Relaxed structures from a DFT study of the reaction Hf(NMe2)4 → Hf(NMe2)3* + NMe2* (dissociative adsorption) on bare amorphous HfO2

They can include metastable forms, forms that only their symmetry keeps from distorting, and reference structures, such as a clean host or a free molecule. Many lattices were held, and may come from another functional. Learned potentials proposed many of the starting structures, and made any amorphous part.

A slab (8 C, 30 H, 29 Hf, 4 N and 59 O atoms), relaxed in r2SCAN+rVV10 with the first 49 atoms held:
130
Lattice="11.0452 0 0 -0.3012 10.8186 0 0 0 30" pbc="T T F"
H 3.936 6.808 6
O 4.147 7.473 6.655
H 0.503 1.544 7.021
H 2.618 3.776 7.005
O 1.034 0.885 7.479
O 1.971 3.436 7.627
H 6.892 8.544 7.691
O 1.544 9.102 7.87
O 9.528 8.735 8.066
Hf 3.057 7.979 8.209
H 4.377 10.627 8.22
O 2.018 6.307 8.3
O 4.565 9.685 8.312
O 6.901 8.257 8.61
Hf -0.088 9.996 8.559
O 10.165 4.413 8.75
Hf 2.333 1.742 8.914
O 4.261 1.958 8.916
Hf 1.026 4.792 8.981
H 6.879 6.044 8.958
O 9.872 0.572 9.287
O 6.962 5.309 9.578
O 7.571 2.533 9.751
Hf 8.725 8.243 9.782
O 1.72 0.124 9.932
Hf 5.617 9.168 10.042
O 1.548 3.061 10.13
Hf 8.717 4.309 10.109
O 3.958 7.954 10.117
Hf 5.618 2.347 10.356
O 9.403 6.454 10.389
O 10.53 9.066 10.431
O 5.564 0.263 10.567
Hf 8.797 1.012 10.78
O 7.66 9.826 10.836
O 0.983 5.385 10.872
O 5.046 4.194 10.951
O 6.887 7.56 10.973
O 9.74 2.813 11.216
Hf 6.206 5.764 11.69
O 1.466 8.172 11.661
Hf 0.733 10.249 11.7
Hf -0.152 6.857 11.828
Hf 0.517 3.438 11.92
O 7.726 4.499 11.956
O 4.279 2.079 12.061
O 6.846 1.814 12.203
Hf 3.387 7.977 12.179
O 5.192 9.052 12.168
O 9.864 0.16 12.316
O 4.132 6.129 12.339
O 0.932 1.465 12.355
O 2.813 10.176 12.529
Hf 5.13 0.288 12.607
O 10.323 5.043 12.608
Hf 3.934 3.986 12.702
Hf 7.381 8.738 12.732
O 9.4 8.05 12.837
O 1.976 4.099 13.194
O 6.748 6.923 13.376
O 5.738 4.484 13.629
O 6.624 10.427 13.609
Hf 7.354 3.144 13.686
O 0.424 9.884 13.708
O 0.5 6.842 13.937
Hf 10.672 1.014 14.006
O -0.082 3.068 14.255
O 3.091 8.137 14.283
O 8.651 1.642 14.444
O 4.404 0.407 14.461
O 3.831 3.125 14.517
O 8.46 4.664 14.633
Hf 10.463 5.085 14.58
Hf 10.24 8.562 14.774
Hf 2.301 10.093 14.806
O 7.957 8.653 14.93
O 1.527 1.108 15.013
Hf 7.659 6.509 15.094
Hf 1.933 3.052 15.172
Hf 7.601 10.752 15.299
O 6.245 2.644 15.424
Hf 1.995 6.879 15.478
O 9.655 10.451 15.451
O 9.642 6.738 15.647
O 1.109 4.972 15.757
O 0.992 8.645 15.842
Hf 5.064 4.299 15.887
O 3.53 5.584 15.979
Hf 4.772 1.123 16.234
O 6.37 5.787 16.255
O 6.5 0.191 16.637
O 3.11 10.579 16.608
H 10.072 2.676 16.735
O 3.552 2.87 16.795
H 10.44 4.354 17.214
H 0.594 0.917 17.424
N 1.042 2.996 17.388
C 10.648 3.302 17.434
H 3.822 7.712 17.524
N 1.944 6.735 17.712
Hf 2.582 4.577 17.828
H 2.223 1.314 17.937
C 1.193 1.652 17.978
H 2.485 8.774 17.972
H -0.082 6.245 18.072
C 2.905 7.774 18.125
H 0.281 7.977 18.125
N 4.843 4.464 18.224
H 10.227 3.113 18.431
H 5.327 6.528 18.382
C 0.665 6.981 18.383
H 6.679 5.439 18.647
H 4.637 2.396 18.72
H 6.305 3.034 18.844
C 5.605 5.573 18.822
H 0.856 1.633 19.023
C 5.239 3.269 18.989
H 3.19 7.679 19.181
H 0.776 6.917 19.473
N 2.173 4.546 19.841
H 0.472 3.297 19.873
H 5.458 5.615 19.908
H 5.082 3.424 20.066
H 3.648 5.984 20.312
C 1.07 3.913 20.536
C 2.871 5.391 20.79
H 0.404 4.667 20.988
H 2.178 6.093 21.284
H 1.43 3.273 21.358
H 3.345 4.798 21.59

A slab (8 C, 30 H, 29 Hf, 4 N and 59 O atoms), relaxed in r2SCAN+rVV10 with the first 49 atoms held:
130
Lattice="11.0452 0 0 -0.3012 10.8186 0 0 0 30" pbc="T T F"
H 3.936 6.808 6
O 4.147 7.473 6.655
H 0.503 1.544 7.021
H 2.618 3.776 7.005
O 1.034 0.885 7.479
O 1.971 3.436 7.627
H 6.892 8.544 7.691
O 1.544 9.102 7.87
O 9.528 8.735 8.066
Hf 3.057 7.979 8.209
H 4.377 10.627 8.22
O 2.018 6.307 8.3
O 4.565 9.685 8.312
O 6.901 8.257 8.61
Hf -0.088 9.996 8.559
O 10.165 4.413 8.75
Hf 2.333 1.742 8.914
O 4.261 1.958 8.916
Hf 1.026 4.792 8.981
H 6.879 6.044 8.958
O 9.872 0.572 9.287
O 6.962 5.309 9.578
O 7.571 2.533 9.751
Hf 8.725 8.243 9.782
O 1.72 0.124 9.932
Hf 5.617 9.168 10.042
O 1.548 3.061 10.13
Hf 8.717 4.309 10.109
O 3.958 7.954 10.117
Hf 5.618 2.347 10.356
O 9.403 6.454 10.389
O 10.53 9.066 10.431
O 5.564 0.263 10.567
Hf 8.797 1.012 10.78
O 7.66 9.826 10.836
O 0.983 5.385 10.872
O 5.046 4.194 10.951
O 6.887 7.56 10.973
O 9.74 2.813 11.216
Hf 6.206 5.764 11.69
O 1.466 8.172 11.661
Hf 0.733 10.249 11.7
Hf -0.152 6.857 11.828
Hf 0.517 3.438 11.92
O 7.726 4.499 11.956
O 4.279 2.079 12.061
O 6.846 1.814 12.203
Hf 3.387 7.977 12.179
O 5.192 9.052 12.168
O 9.957 0.182 12.276
O 4.169 6.134 12.324
O 1.001 1.493 12.358
O 10.302 5.047 12.588
O 2.823 10.199 12.569
Hf 5.118 0.291 12.669
Hf 3.991 3.966 12.737
Hf 7.381 8.716 12.734
O 9.406 8.088 12.815
O 2.025 4.131 13.144
O 6.759 6.887 13.41
O 6.686 10.451 13.543
Hf 7.455 3.113 13.617
O 5.766 4.414 13.634
O 0.475 9.934 13.717
O 0.443 6.862 13.934
Hf 10.771 1.053 14.003
O -0.053 3.136 14.169
O 3.079 8.139 14.276
O 8.774 1.679 14.374
O 3.806 2.877 14.534
O 4.502 0.174 14.611
Hf 10.379 5.162 14.575
O 8.387 4.709 14.684
Hf 10.266 8.549 14.77
Hf 2.284 10.079 14.785
O 7.934 8.667 14.921
Hf 1.93 3.297 15.019
O 1.551 1.25 15.075
O 6.312 2.463 15.215
Hf 7.572 6.527 15.188
Hf 7.702 10.777 15.213
O 3.434 5.254 15.278
O 9.709 10.459 15.421
Hf 2.08 6.783 15.504
Hf 5.087 4.188 15.717
O 9.562 6.785 15.666
O 0.917 4.961 15.793
O 0.992 8.65 15.81
Hf 5.053 1.125 16.338
O 6.262 5.719 16.343
O 6.761 0.172 16.683
O 2.941 10.699 16.733
H 0.991 2.37 17.066
O 4.494 2.897 17.103
N 2.473 6.888 17.51
H 2.101 3.711 17.629
H 4.552 6.596 17.638
H 0.401 7.162 17.802
C 1.366 2.94 17.932
C 3.648 6.478 18.238
H 0.499 3.489 18.328
C 1.303 6.892 18.362
Hf 2.913 0.277 18.631
H 3.597 5.419 18.563
H 4.526 9.309 18.715
H 6.156 9.966 18.661
H 1.13 5.897 18.811
N 4.938 0.616 18.861
N 1.917 2.016 18.882
C 5.179 10.094 19.137
H 6.739 1.666 19.189
H 3.775 7.076 19.158
H 1.409 7.617 19.178
H -0.07 10.476 19.24
H 5.255 2.625 19.359
C 5.701 1.649 19.552
H -0.105 8.901 20.039
C 0.332 9.91 20.09
N 1.786 9.871 20.055
C 2.065 2.605 20.203
H 2.739 3.475 20.187
H 5.273 9.915 20.216
H 5.729 1.461 20.634
H 1.097 2.935 20.61
H 2.483 1.873 20.907
H -0.039 10.391 21.01
H 3.409 9.081 21.134
H 1.952 8.079 21.177
C 2.317 9.12 21.168
H 2.026 9.569 22.132

A slab (8 C, 30 H, 29 Hf, 4 N and 59 O atoms), relaxed in r2SCAN+rVV10 with the first 49 atoms held:
130
Lattice="11.0452 0 0 -0.3012 10.8186 0 0 0 30" pbc="T T F"
H 3.936 6.808 6
O 4.146 7.474 6.655
H 0.503 1.544 7.021
H 2.618 3.776 7.006
O 1.034 0.885 7.479
O 1.971 3.436 7.627
H 6.892 8.544 7.691
O 1.544 9.102 7.87
O 9.528 8.735 8.066
Hf 3.057 7.979 8.209
H 4.377 10.627 8.22
O 2.018 6.307 8.3
O 4.565 9.685 8.312
O 6.901 8.256 8.61
Hf -0.088 9.996 8.558
O 10.165 4.413 8.75
Hf 2.333 1.742 8.914
O 4.261 1.958 8.916
Hf 1.026 4.792 8.981
H 6.879 6.044 8.958
O 9.872 0.572 9.287
O 6.962 5.309 9.578
O 7.57 2.533 9.751
Hf 8.725 8.243 9.782
O 1.72 0.124 9.932
Hf 5.617 9.168 10.042
O 1.548 3.061 10.13
Hf 8.717 4.309 10.109
O 3.958 7.954 10.117
Hf 5.618 2.347 10.356
O 9.403 6.454 10.39
O 10.53 9.066 10.431
O 5.564 0.263 10.567
Hf 8.797 1.012 10.78
O 7.66 9.826 10.836
O 0.983 5.385 10.872
O 5.046 4.194 10.951
O 6.887 7.56 10.973
O 9.74 2.813 11.216
Hf 6.206 5.764 11.69
O 1.466 8.172 11.661
Hf 0.732 10.249 11.7
Hf -0.152 6.857 11.828
Hf 0.517 3.438 11.92
O 7.726 4.499 11.956
O 4.279 2.08 12.061
O 6.846 1.814 12.203
Hf 3.387 7.977 12.179
O 5.192 9.052 12.168
O 9.943 0.176 12.282
O 0.982 1.491 12.343
O 4.177 6.135 12.333
O 10.299 5.043 12.581
O 2.824 10.22 12.573
Hf 5.112 0.282 12.657
Hf 3.946 3.963 12.735
Hf 7.38 8.707 12.727
O 9.399 8.089 12.789
O 2.002 4.146 13.154
O 6.76 6.873 13.415
O 6.697 10.447 13.53
Hf 7.451 3.124 13.612
O 5.745 4.387 13.667
O 0.478 9.924 13.703
O 0.433 6.896 13.911
Hf 10.769 1.061 13.987
O -0.049 3.136 14.223
O 3.067 8.154 14.255
O 8.759 1.681 14.369
O 3.778 2.903 14.533
O 4.548 0.094 14.625
Hf 10.406 5.174 14.562
O 8.404 4.699 14.666
Hf 10.27 8.535 14.743
Hf 2.27 10.102 14.797
O 7.964 8.647 14.895
O 1.554 1.213 15.017
Hf 1.899 3.26 15.146
Hf 7.583 6.495 15.187
Hf 7.75 10.735 15.185
O 6.324 2.488 15.307
O 3.474 5.328 15.35
O 9.741 10.454 15.411
Hf 2.104 6.835 15.534
Hf 5.041 4.184 15.716
O 9.563 6.776 15.66
O 0.945 5.058 15.759
O 0.993 8.673 15.803
Hf 5.185 1.07 16.273
O 6.3 5.634 16.347
O 3.208 0.076 16.74
O 6.822 0.058 16.665
H -0.015 1.345 17.042
O 4.219 2.837 17.071
H 10.367 2.995 17.056
N 1.433 2.868 17.372
H 4.64 6.51 17.421
C 0.07 2.329 17.518
N 2.64 7.182 17.497
H 0.781 8.008 18.048
Hf 2.922 1.428 18.097
H 2.527 4.523 18.113
H 0.785 4.753 18.123
C 3.88 6.806 18.141
C 1.578 4.014 18.285
C 1.739 7.731 18.489
N 4.985 0.978 18.62
H 10.845 2.225 18.577
H 4.298 7.646 18.719
H 4.135 9.764 18.706
H 5.869 2.884 18.827
H 3.745 5.983 18.87
H 7.003 1.517 18.976
H 2.161 8.634 18.962
H 5.849 10.075 19.023
H 0.267 10.356 19.019
C 5.985 1.867 19.206
C 4.832 10.455 19.187
H 1.52 3.687 19.339
H 1.554 7.005 19.301
N 1.981 0.872 19.822
C 0.574 10.77 19.985
H 5.89 1.897 20.302
H 4.626 10.452 20.267
H -0.002 0.448 20.432
H 0.839 9.923 20.637
H 3.245 2.144 20.925
C 2.404 1.452 21.078
H 1.596 2.021 21.567
H 2.745 0.685 21.792
